Relaxed structures: amorphous SiO2/HfO2 with an oxide layer of 75% Ge and 25% Ag

Each slab has the added oxide between SiO2 below and HfO2 above. Learned potentials melted, quenched and relaxed it. DFT then relaxed only its middle, for up to 12 steps.

A slab (Ag2Ge6Hf24O109Si24), relaxed in r2SCAN:
165
Lattice="10.5 0 0 0 10.5 0 0 0 29" pbc="T T F"
O 2.867 2.865 5.433
O 5.545 3.432 5.4
O 0.218 3.483 5.395
O 0.972 0.906 5.531
O 7.656 1.917 5.469
O 0.403 8.743 5.589
O 8.999 10.304 5.588
O 10.279 6.094 5.706
O 8.203 4.44 5.804
Si 1.363 2.436 5.922
Si 7.058 3.302 6.017
O 2.228 7.192 6.118
Si 0.024 10.211 6.11
Si 9.795 4.607 6.156
Si 7.805 0.562 6.333
Si 4.264 2.882 6.279
Si 0.621 7.326 6.329
O 6.435 10.212 6.329
O 4.045 9.175 6.579
O 4.459 1.349 6.808
Si 3.308 7.849 7.127
Si 5.028 10.358 7.112
O 4.31 6.599 7.417
O 1.403 2.57 7.543
O 4.238 3.925 7.537
O 6.815 3.069 7.587
O 0.079 10.281 7.747
O 10.083 4.404 7.767
O 8.265 0.832 7.878
O 2.075 5.135 7.948
O 0.199 7.421 7.913
Si 3.682 5.298 8.17
Si 1.043 3.939 8.343
O 2.537 8.238 8.516
O 5.268 10.115 8.691
Si 9.358 0.05 8.8
O 6.24 5.396 8.827
Si 6.507 3.884 8.993
O 8.616 9.143 9.058
Si 1.133 7.787 9.171
O 3.836 5.585 9.793
O 8.668 6.489 9.829
O 6.485 7.971 9.832
O 5.34 3.061 9.91
O 1.09 3.632 9.932
O 9.92 0.919 10.007
O 7.84 3.79 10.036
Si 8.063 7.971 9.988
Si 5.406 9.148 10
O 0.395 8.791 10.217
O 1.687 6.741 10.275
O 4.097 8.307 10.511
Si 3.298 6.849 10.637
Si 8.179 5.206 10.726
O 6.099 10.098 11.147
O 3.094 2.686 11.443
Si 4.729 2.997 11.391
Si 1.56 3.27 11.428
O 8.604 8.447 11.506
Si 9.882 1.022 11.603
O 9.491 4.86 11.659
Si 10.227 8.638 11.694
O 8.288 1.223 11.924
O 7.117 5.798 11.852
Si 6.722 0.726 12.116
O 0.522 2.115 12.055
O 5.616 1.879 12.189
O 3.25 6.589 12.217
O 10.457 10.139 12.297
O 4.877 4.25 12.418
O 1.475 4.533 12.47
O 0.263 7.398 12.605
Ge 0.125 5.626 12.695
Ge 6.134 5.179 13.154
Ag 7.01 8.161 13.328
O 6.817 0.069 13.61
Si 3.704 7.025 13.675
O 5.279 6.572 13.808
O 3.576 8.658 13.825
Ag 1.988 0.938 14
O 10.07 5.399 14.392
O 7.069 4.57 14.484
O 9.294 9.966 14.638
O 2.777 6.348 14.822
Ge 7.949 0.558 14.867
O 8.558 2.181 14.869
O 4.14 0.639 15.161
Ge 4.099 9.41 15.344
O 8.065 7.454 15.4
Ge 9.531 6.593 15.573
O 0.38 7.804 15.599
O 5.565 8.561 15.62
Ge 10.37 9.532 15.947
Hf 8.106 3.739 15.96
O 1.099 0.226 16.103
O 6.997 0.241 16.29
O 2.838 8.817 16.526
Hf 2.238 6.995 16.616
Hf 5.282 1.422 16.824
O 6.494 3.111 16.914
O 9.193 5.471 16.935
Hf 7.035 8.448 16.901
O 9.171 9.198 17.202
O 3.577 2.353 17.263
O 4.459 10.189 17.534
O 3.409 5.627 17.579
O 8.889 2.819 17.708
O 6.181 6.956 17.848
Hf 2.363 0.316 17.995
O 0.824 6.822 17.998
Hf 2.658 3.814 18.29
O 1.409 2.048 18.443
O 0.798 9.862 18.71
O 5.955 1.347 18.82
O 7.101 9.362 18.76
Hf 7.138 2.943 18.989
O 0.829 4.392 19.024
Hf 9.966 5.947 19.058
Hf 4.916 6.08 19.092
Hf 10.209 2.644 19.233
O 6.238 4.573 19.245
Hf 9.399 9.589 19.181
Hf 5.214 9.818 19.35
O 4.199 7.949 19.617
O 3.449 0.489 19.699
O 8.929 1.019 19.71
O 9.089 7.673 19.699
O 8.862 4.225 19.751
O 3.67 4.364 19.772
O 4.945 2.589 21.362
O 10.196 2.59 21.364
O 4.947 6.091 21.365
O 10.197 6.09 21.365
O 4.947 9.589 21.365
O 10.197 9.589 21.364
O 2.418 2.587 21.559
O 7.669 2.587 21.558
O 2.418 6.086 21.559
O 7.669 6.086 21.56
O 2.419 9.585 21.56
O 7.668 9.586 21.56
Hf 3.532 0.836 21.847
Hf 8.782 0.837 21.847
Hf 3.532 4.336 21.848
Hf 8.784 4.336 21.848
Hf 3.533 7.836 21.849
Hf 8.783 7.837 21.848
Hf 0.946 2.585 22.948
Hf 6.196 2.585 22.948
Hf 6.197 6.085 22.949
Hf 0.947 9.583 22.949
Hf 6.197 9.584 22.948
Hf 0.946 6.085 22.95
O 4.9 0.84 23.321
O 10.151 0.838 23.321
O 4.901 4.339 23.32
O 10.15 4.339 23.322
O 4.9 7.839 23.323
O 10.15 7.84 23.324
O 2.092 0.835 23.37
O 7.342 0.834 23.37
O 2.092 4.335 23.373
O 7.342 4.335 23.372
O 2.091 7.832 23.372
O 7.341 7.834 23.372

A slab (Ag2Ge6Hf24O109Si24), relaxed in r2SCAN:
165
Lattice="10.5 0 0 0 10.5 0 0 0 29" pbc="T T F"
O 1.528 5.65 5.258
O 10.086 7.745 5.357
O 7.409 8.107 5.446
O 4.692 8.739 5.399
O 2.846 0.21 5.506
O 0.362 1.265 5.533
O 2.357 2.89 5.459
O 3.949 4.829 5.883
Si 0.961 7.053 5.939
O 2.122 8.178 5.878
O 8.904 10.155 5.927
Si 1.901 1.433 6.021
Si 2.369 4.428 6.013
Si 8.849 8.543 6.078
Si 3.306 9.261 6.105
O 8.444 2.309 6.159
O 6.804 4.389 6.171
Si 5.981 8.136 6.209
Si 9.491 1.085 6.378
Si 5.364 5.053 6.652
O 5.612 6.641 6.692
Si 8.04 3.655 6.982
O 9.398 4.539 7.234
O 1.598 4.3 7.468
O 0.579 6.617 7.457
O 6.166 9.104 7.517
O 0.721 9.336 7.562
O 1.927 1.31 7.654
O 8.875 8.168 7.652
O 3.611 9.394 7.705
O 9.86 1.13 7.966
Si 0.256 5.11 7.972
O 5.057 4.369 8.083
Si 10.36 8.325 8.297
O 7.438 3.297 8.459
Si 4.966 9.235 8.596
Si 0.757 1.27 8.77
Si 6.083 3.807 9.209
O 4.95 7.838 9.447
O 0.047 5.184 9.567
O 0.811 2.582 9.716
O 5.147 10.399 9.696
O 10.468 7.926 9.841
O 0.851 0.067 9.861
O 5.272 2.64 9.975
O 6.424 4.946 10.329
O 2.568 7.657 10.367
Si 4.117 7.652 10.818
Si 1.115 7.827 11.008
O 2.902 2.925 11.233
Si 10.441 5.245 11.198
Si 1.324 2.662 11.259
Si 5.218 10.281 11.324
Si 4.47 2.612 11.385
Si 0.346 10.47 11.391
O 4.492 6.272 11.55
O 9.256 10.318 11.558
O 8.947 5.447 11.748
Si 5.702 5.218 11.766
O 0.791 6.475 11.804
O 4.397 8.949 11.762
O 6.731 10.162 11.816
O 0.537 3.919 11.895
O 4.609 1.123 11.986
O 8.128 7.932 11.981
O 1.021 9.114 11.979
O 0.846 1.34 12.064
O 5.133 3.791 12.291
Si 8.091 9.515 12.34
Si 8.204 6.502 12.735
O 6.71 5.847 12.882
O 8.267 9.644 13.93
O 1.941 2.181 14.184
O 8.88 6.712 14.179
Ag 0.362 3.672 14.694
O 3.841 4.281 14.79
O 1.126 6.919 14.967
O 4.099 7.227 15.022
O 7.366 1.527 15.147
Ag 0.589 0.885 15.235
Ge 3.164 2.74 15.251
O 4.554 1.671 15.385
Ge 7.854 10.357 15.455
Ge 9.979 6.703 15.551
Hf 4.752 5.572 15.889
Ge 2.563 7.38 15.881
O 9.754 5.005 16.049
Ge 6.056 2.163 16.102
O 6.226 3.912 16.346
O 6.563 9.506 16.272
O 9.413 10.489 16.26
O 2.359 8.988 16.502
O 2.327 3.033 16.76
O 9.647 7.839 16.823
O 2.988 5.912 16.911
O 6.213 1.493 17.757
O 5.329 5.968 17.805
O 1.095 0.329 17.933
O 4.014 0.402 17.973
Hf 9.601 4.539 18.03
Hf 9.889 9.507 18.008
O 0.815 5.682 18.092
O 7.902 5.663 18.094
Hf 5.852 9.758 18.134
Ge 2.631 9.706 18.184
Hf 2.375 4.22 18.3
O 4.401 3.615 18.379
O 8.254 3.065 18.46
Hf 6.372 4.182 18.485
O 7.963 10.134 18.451
O 0.485 3.194 18.642
O 4.041 8.528 18.565
O 1.354 8.594 18.892
O 6.342 8.081 19.319
Hf 4.606 6.84 19.444
Hf 7.742 1.397 19.504
Hf 4.42 1.823 19.526
O 9.513 8.077 19.531
Hf 1.051 1.523 19.594
Hf 0.773 6.888 19.63
Hf 7.91 6.916 19.631
O 2.636 2.825 19.854
O 2.735 5.871 19.891
O 2.665 0.234 20.047
O 5.988 0.272 20.008
O 9.712 0.634 19.962
O 6.201 2.803 19.997
O 9.631 5.51 20.039
O 6.201 5.561 20.107
O 0.91 1.484 21.693
O 4.411 1.482 21.695
O 7.913 1.485 21.694
O 0.913 6.732 21.692
O 4.412 6.732 21.69
O 7.911 6.735 21.692
O 0.916 4.206 21.888
O 4.414 4.206 21.889
O 7.914 4.207 21.888
O 0.918 9.457 21.89
O 4.414 9.456 21.89
O 7.914 9.458 21.889
Hf 2.666 0.071 22.18
Hf 6.164 0.071 22.179
Hf 9.666 0.071 22.177
Hf 2.664 5.321 22.176
Hf 6.164 5.321 22.176
Hf 9.665 5.321 22.175
Hf 0.914 2.734 23.277
Hf 4.414 2.736 23.279
Hf 7.914 2.736 23.277
Hf 0.915 7.984 23.276
Hf 4.414 7.983 23.277
Hf 7.913 7.985 23.276
O 2.662 1.443 23.649
O 6.164 1.442 23.649
O 9.664 1.439 23.649
O 2.666 6.692 23.646
O 6.162 6.691 23.646
O 9.663 6.689 23.647
O 2.664 3.884 23.706
O 6.165 3.883 23.703
O 9.664 3.88 23.7
O 2.665 9.133 23.708
O 6.164 9.132 23.705
O 9.665 9.129 23.7

A slab (Ag2Ge6Hf24O109Si24), relaxed in r2SCAN:
165
Lattice="10.5 0 0 0 10.5 0 0 0 29" pbc="T T F"
O 2.196 9.582 5.249
O 3.457 1.497 5.388
O 4.907 9.695 5.407
O 2.229 6.995 5.534
O 3.56 4.339 5.631
O 10.252 8.343 5.764
Si 3.481 10.419 5.819
Si 1.383 8.343 5.967
O 7.583 8.795 6.019
Si 3.714 2.834 6.318
Si 2.72 5.62 6.297
O 10.402 2.577 6.528
Si 6.082 9.27 6.484
O 9.355 0.16 6.604
O 1.267 4.969 6.618
Si 9.071 9.065 6.675
O 5.261 2.635 6.838
O 6.335 0.138 7.299
Si 0.986 3.529 7.292
O 5.471 8.047 7.347
Si 9.438 1.567 7.384
O 2.467 2.821 7.415
O 7.912 2.169 7.537
O 3.667 6.087 7.544
O 3.37 10.364 7.459
O 1.453 8.596 7.573
Si 6.341 1.71 7.654
O 9.073 8.654 8.263
Si 4.519 7.212 8.356
Si 2.511 9.425 8.477
O 0.241 3.894 8.666
O 10.253 1.353 8.778
O 9.43 6.233 9.004
O 5.683 1.611 9.138
O 3.45 8.221 9.067
Si 9.468 7.776 9.572
O 1.76 10.3 9.578
Si 10.38 5.037 9.724
O 5.122 6.935 9.858
Si 0.516 0.734 10.043
Si 5.766 0.509 10.335
O 0.431 7.927 10.287
O 7.344 0.141 10.392
O 4.926 9.641 10.36
O 1.343 5.282 10.475
O 8.447 8.308 10.739
O 9.424 4.458 10.863
Si 4.422 8.137 10.902
O 9.916 10.431 10.892
O 1.182 1.873 10.974
O 7.384 2.92 11.238
O 2.813 8.154 11.348
Si 8.45 9.87 11.26
O 5.26 1.362 11.616
Si 1.267 8.016 11.694
Si 8.688 3.541 11.941
Si 1.703 5.177 12.079
Si 6.177 2.526 12.241
O 9.561 2.267 12.433
O 4.984 7.87 12.382
Si 0.67 2.303 12.453
O 5.452 3.927 12.491
O 3.226 5.182 12.635
O 1.07 6.595 12.582
O 1.04 3.861 12.718
O 8.087 10.103 12.833
Ag 6.904 7.548 12.903
O 0.722 8.97 12.86
O 8.298 4.393 13.24
Si 4.217 4.191 13.477
O 8.88 7.24 13.466
O 1.218 1.311 13.59
O 6.816 1.89 13.59
O 3.54 2.746 13.66
Si 7.443 0.478 14.052
Ag 3.667 7.857 14.196
Ge 8.803 5.682 14.277
Hf 0.181 7.81 14.444
Ge 2.6 1.636 14.591
O 6.264 10.103 14.779
O 3.497 0.157 14.875
O 4.766 4.725 14.893
O 10.373 5.827 14.974
O 8.537 0.859 15.192
O 7.535 5.783 15.458
O 1.839 7.753 15.601
Ge 5 0.285 15.797
O 9.605 8.854 15.826
O 2.034 2.337 16.043
Ge 5.927 5.465 15.97
O 5.195 1.917 16.319
O 5.076 6.951 16.277
Ge 9.07 10.368 16.51
O 4.888 9.867 17.275
O 6.327 4.548 17.464
Hf 1.735 7.267 17.535
O 10.046 0.911 17.564
O 2.388 5.352 17.573
O 7.84 9.704 17.664
O 10.351 6.385 17.753
Hf 1.896 2.833 17.889
Hf 5.357 7.943 17.971
Hf 5.557 2.71 18.124
O 10.433 3.486 18.072
O 7.181 7.037 18.071
O 0.343 8.837 18.138
O 7.507 1.933 18.151
O 3.724 3.429 18.298
Hf 9.019 7.803 18.339
O 3.356 8.27 18.321
Ge 9.106 2.461 18.682
O 2.111 1.01 18.752
O 5.329 1.084 19.334
O 5.091 6.359 19.316
Hf 3.668 10.142 19.314
Hf 0.111 5.231 19.425
Hf 3.364 5.219 19.4
Hf 6.984 5.426 19.441
Hf 0.318 10.361 19.391
Hf 7.223 0.16 19.454
O 1.746 6.444 19.701
O 8.694 3.884 19.768
O 8.892 6.393 19.803
O 5.593 9.14 19.769
O 9.141 1.182 19.907
O 1.772 3.832 19.893
O 5.671 3.875 19.912
O 8.895 9.165 19.892
O 1.948 9.377 20.04
O 0.163 5.06 21.548
O 3.662 5.058 21.549
O 7.165 5.06 21.548
O 0.163 10.308 21.53
O 3.66 10.307 21.53
O 7.162 10.307 21.532
O 0.165 2.537 21.739
O 3.667 2.534 21.738
O 7.166 2.536 21.74
O 0.163 7.781 21.731
O 3.665 7.782 21.733
O 7.164 7.781 21.732
Hf 1.916 3.651 22.035
Hf 5.415 3.65 22.035
Hf 8.915 3.652 22.034
Hf 1.914 8.899 22.015
Hf 5.415 8.899 22.014
Hf 8.915 8.897 22.015
Hf 0.165 1.062 23.118
Hf 3.665 1.06 23.118
Hf 7.166 1.062 23.119
Hf 0.164 6.318 23.128
Hf 3.664 6.319 23.128
Hf 7.164 6.318 23.129
O 1.912 5.026 23.503
O 5.414 5.027 23.503
O 8.913 5.026 23.504
O 1.913 7.468 23.548
O 5.414 7.468 23.55
O 8.914 7.467 23.55
O 1.915 10.273 23.483
O 5.413 10.273 23.482
O 8.917 10.271 23.483
O 1.916 2.212 23.554
O 5.417 2.211 23.557
O 8.915 2.211 23.556

A slab (Ag2Ge6Hf24O109Si24), relaxed in r2SCAN:
165
Lattice="10.5 0 0 0 10.5 0 0 0 29" pbc="T T F"
O 2.8 1.732 5.173
O 3.78 4.45 5.267
O 2.109 9.531 5.406
O 5.702 6.305 5.522
O 2.849 6.98 5.598
Si 4.111 5.93 5.917
Si 3.501 2.99 5.956
O 8.087 7.658 5.992
Si 2.239 0.499 6.104
Si 1.842 8.138 6.247
O 0.204 7.961 6.304
O 4.866 2.257 6.446
O 8.111 5.045 6.394
Si 7.133 6.383 6.394
O 0.777 1.049 6.531
O 9.102 10.183 6.509
O 8.94 2.442 6.819
Si 9.228 8.556 6.761
Si 9.775 1.052 7.118
O 2.535 3.349 7.22
O 3.264 0.193 7.385
Si 8.142 3.76 7.419
O 4.159 5.885 7.541
O 6.579 3.515 7.697
O 2.259 8.384 7.816
Si 5.511 2.351 7.92
O 6.653 6.576 7.936
O 4.837 8.443 7.95
Si 3.508 9.333 8.279
Si 5.133 6.892 8.384
O 8.918 8.432 8.352
O 6.283 1.079 8.566
O 9.939 0.973 8.738
Si 2.794 3.078 8.79
O 8.663 4.085 8.93
O 4.367 2.756 8.989
O 1.754 1.998 9.333
O 2.539 4.452 9.61
Si 8.435 8.777 9.835
Si 0.291 1.618 9.938
O 4.987 6.518 9.947
O 3.614 9.603 9.869
Si 6.761 0.978 10.136
O 7.836 10.251 10.156
O 7.205 7.862 10.398
Si 8.403 3.69 10.505
O 7.506 2.272 10.694
O 9.947 2.746 10.678
O 6.816 4.582 10.698
O 9.67 8.375 10.83
O 0.67 0.336 10.879
O 5.382 0.697 11.013
Si 5.589 5.491 11.089
Si 2.622 4.59 11.204
Si 4.297 10.01 11.289
O 9.13 4.801 11.587
O 4.176 4.85 11.65
O 1.381 5.586 11.62
O 2.162 3.182 11.882
Si 6.65 7.999 11.908
O 5.3 8.916 12.032
O 2.93 10.228 12.228
Si 1.3 0.002 12.294
Si 10.456 5.27 12.351
O 6.134 6.508 12.351
Si 9.646 8.224 12.433
O 7.995 8.456 12.851
O 10.064 6.748 13.009
O 0.283 9.33 12.962
O 0.99 1.33 13.251
Si 1.569 2.882 13.353
O 0.369 4.102 13.569
O 2.951 5.324 14.005
O 3.024 2.788 14.179
O 5.788 4.031 14.674
Ag 6.478 6.431 14.714
Ag 9.969 0.59 14.79
Ge 4.042 4.184 14.925
O 6.224 1.143 14.986
O 2.246 8.102 15.133
O 2.702 0.422 15.233
O 8.388 3.376 15.176
Ge 2.463 6.39 15.326
O 1.024 2.602 15.517
Ge 6.746 2.722 15.492
O 4.826 9.056 15.686
Hf 6.699 9.769 15.808
Ge 3.161 9.396 15.95
Ge 2.638 1.99 16.003
Hf 10.101 3.882 15.958
O 1.013 5.688 16.084
O 4.058 5.86 16.062
O 8.411 0.276 16.163
O 3.905 3.164 16.404
O 7.282 7.747 16.372
O 6.859 2.677 17.285
O 9.511 5.043 17.583
O 2.69 9.793 17.575
O 9.9 2.532 17.652
O 6.444 10.317 17.698
O 2.244 1.858 17.811
O 6.218 5.354 17.849
O 9.797 7.567 17.828
Hf 7.958 6.554 17.872
O 2.657 7.288 17.865
Hf 8.114 1.11 18.016
Hf 4.271 6.045 18.123
O 9.991 0.08 18.155
O 2.582 4.8 18.204
Hf 0.92 6.34 18.207
Ge 0.796 1.213 18.615
O 4.781 7.8 19.044
Hf 6.296 3.736 19.239
O 4.71 2.546 19.293
O 7.786 7.918 19.294
Hf 2.838 8.896 19.304
Hf 2.93 3.322 19.433
Hf 9.628 3.819 19.379
Hf 9.736 8.92 19.358
Hf 6.137 9.254 19.408
O 7.986 2.563 19.533
O 0.994 7.896 19.624
O 0.872 2.565 19.778
O 4.519 5 19.85
O 0.623 5.208 19.819
O 8.023 5.151 19.759
O 1.246 10.412 19.81
O 7.992 10.385 19.777
O 4.427 10.209 19.882
O 2.733 3.93 21.472
O 6.233 3.928 21.474
O 9.733 3.93 21.475
O 2.734 9.178 21.472
O 6.233 9.179 21.473
O 9.732 9.18 21.472
O 2.733 1.206 21.668
O 6.234 1.206 21.67
O 9.733 1.207 21.669
O 2.733 6.456 21.67
O 6.235 6.455 21.669
O 9.734 6.458 21.666
Hf 0.982 0.094 21.954
Hf 4.483 0.093 21.957
Hf 7.982 0.095 21.957
Hf 0.983 5.344 21.957
Hf 4.483 5.344 21.957
Hf 7.984 5.343 21.957
Hf 2.733 2.679 23.055
Hf 6.233 2.681 23.058
Hf 9.734 2.679 23.058
Hf 2.734 7.93 23.057
Hf 6.235 7.928 23.056
Hf 9.734 7.929 23.055
O 0.986 3.974 23.429
O 4.479 3.974 23.43
O 7.98 3.975 23.432
O 0.982 9.224 23.428
O 4.483 9.224 23.43
O 7.982 9.224 23.43
O 0.982 1.533 23.48
O 4.483 1.533 23.481
O 7.984 1.535 23.482
O 0.982 6.783 23.482
O 4.484 6.783 23.482
O 7.986 6.783 23.482

A slab (Ag2Ge6Hf24O109Si24), relaxed in r2SCAN:
165
Lattice="10.5 0 0 0 10.5 0 0 0 29" pbc="T T F"
O 2.996 5.014 5.157
O 5.246 6.572 5.497
O 5.366 3.873 5.558
Si 4.455 5.193 5.859
O 0.257 4.085 6.121
O 7.318 8.254 6.092
Si 1.819 4.564 6.224
O 7.016 1.911 6.296
O 10.146 8.079 6.446
Si 5.887 7.631 6.582
O 3.101 0.407 6.678
O 2.465 3.141 6.745
Si 5.922 2.995 6.817
O 4.772 8.794 6.835
O 1.563 6.036 6.888
Si 8.675 8.676 6.93
O 8.685 10.321 6.979
Si 8.118 1.306 7.33
Si 0.922 7.451 7.327
O 2.119 8.527 7.264
Si 3.167 1.871 7.426
O 9.255 2.443 7.441
Si 3.418 9.474 7.411
O 4.248 5.209 7.517
O 4.739 2.2 7.574
Si 10.026 3.853 7.574
O 6.521 4.073 7.909
O 9.201 5.213 7.975
O 6.17 6.789 7.955
Si 5.619 5.339 8.428
O 8.483 7.932 8.355
O 7.323 1.287 8.745
O 0.644 3.569 8.728
O 0.328 7.123 8.82
O 2.486 1.594 8.881
Si 9.276 6.598 8.874
O 3.622 9.763 9.013
Si 2.752 0.339 9.898
O 5.299 5.318 10.038
Si 7.549 0.726 10.253
Si 0.407 3.579 10.313
O 8.612 6.419 10.303
O 1.265 10.269 10.3
O 9.085 0.181 10.524
O 9.495 2.807 10.508
O 6.597 10.04 10.794
O 0.167 5.045 10.946
O 7.063 2.091 11.022
O 6.248 7.477 11.014
O 3.677 0.739 11.199
O 1.53 2.907 11.245
Si 10.483 10.331 11.308
Si 5.254 6.256 11.386
Si 9.268 5.611 11.517
Si 8.301 2.927 11.6
O 3.764 6.91 11.697
Si 6.513 8.821 11.845
O 8.162 4.5 11.918
O 10.313 8.957 12.149
O 0.35 0.919 12.44
Si 1.156 2.286 12.705
O 9.564 6.564 12.739
O 5.687 5.654 12.832
O 7.835 8.67 12.777
Ge 3.481 0.478 12.934
O 8.68 2.127 12.918
O 5.246 8.991 12.881
O 2.623 9.438 12.93
Ge 3.706 8.055 13.035
Si 9.331 8.117 13.115
O 2.522 1.862 13.44
O 0.391 3.309 13.672
O 6.603 3.521 14.142
O 6.895 0.727 14.394
Ge 7.734 2.229 14.359
Ge 6.406 5.224 14.389
O 4.341 0.588 14.462
O 3.365 7.39 14.581
O 9.617 8.043 14.717
O 7.688 6.374 14.792
Si 10.237 3.305 15.186
O 9.467 4.724 15.236
Ag 6.726 8.259 15.168
Ag 1.706 0.575 15.385
Si 5.641 0.697 15.424
O 8.987 2.28 15.52
Ge 9.413 6.46 15.606
O 5.413 5.431 15.79
O 0.822 2.655 16.163
O 0.67 6.229 16.199
O 5.784 9.817 16.246
Hf 2.291 7.493 16.271
O 1.17 9.107 16.267
O 5.806 1.959 16.433
O 8.992 6.922 17.391
O 3.237 6.13 17.626
O 3.51 8.514 17.639
Hf 5.175 5.654 17.724
O 9.649 0.566 17.909
O 1.728 0.679 17.908
O 4.581 3.73 18.01
O 9.562 3.957 17.994
O 1.599 4.059 18.047
O 6.207 7.399 17.956
Hf 5.308 9.22 18.12
O 4.539 0.642 18.171
Ge 5.409 2.186 18.222
Hf 0.485 2.334 18.186
Hf 0.558 9.527 18.17
Hf 0.385 5.638 18.294
O 1.104 7.547 18.308
O 7.061 2.178 18.943
O 6.98 5.335 18.951
Hf 7.95 7.273 19.082
O 7.148 9.387 19.077
Hf 8.412 0.403 19.438
Hf 2.983 0.596 19.526
Hf 8.267 3.906 19.457
Hf 3.008 4.097 19.485
Hf 2.839 7.478 19.474
O 1.848 9.4 19.748
O 1.854 2.313 19.771
O 9.401 5.792 19.829
O 9.586 9.214 19.771
O 9.546 2.213 19.915
O 1.725 5.726 19.89
O 4.341 5.813 19.869
O 4.424 2.289 19.951
O 4.382 9.175 19.953
O 3.168 0.512 21.565
O 8.419 0.512 21.554
O 3.17 3.99 21.563
O 8.42 3.989 21.555
O 3.182 7.5 21.56
O 8.433 7.5 21.55
O 5.708 7.5 21.747
O 0.45 0.502 21.76
O 5.697 0.502 21.759
O 0.45 3.995 21.761
O 5.699 3.995 21.759
O 0.46 7.499 21.751
Hf 9.833 2.248 22.044
Hf 4.594 5.748 22.041
Hf 9.846 5.747 22.037
Hf 4.593 9.25 22.043
Hf 9.846 9.249 22.035
Hf 4.581 2.249 22.05
Hf 7.176 0.501 23.143
Hf 7.176 3.995 23.143
Hf 1.931 7.497 23.144
Hf 7.183 7.498 23.135
Hf 1.923 0.5 23.151
Hf 1.925 3.995 23.15
O 8.47 2.25 23.523
O 3.219 2.251 23.532
O 3.228 5.748 23.514
O 8.478 5.747 23.506
O 3.227 9.251 23.515
O 8.478 9.252 23.504
O 0.776 2.248 23.573
O 6.028 2.25 23.572
O 0.786 5.752 23.568
O 6.038 5.753 23.564
O 0.786 9.245 23.567
O 6.039 9.246 23.565
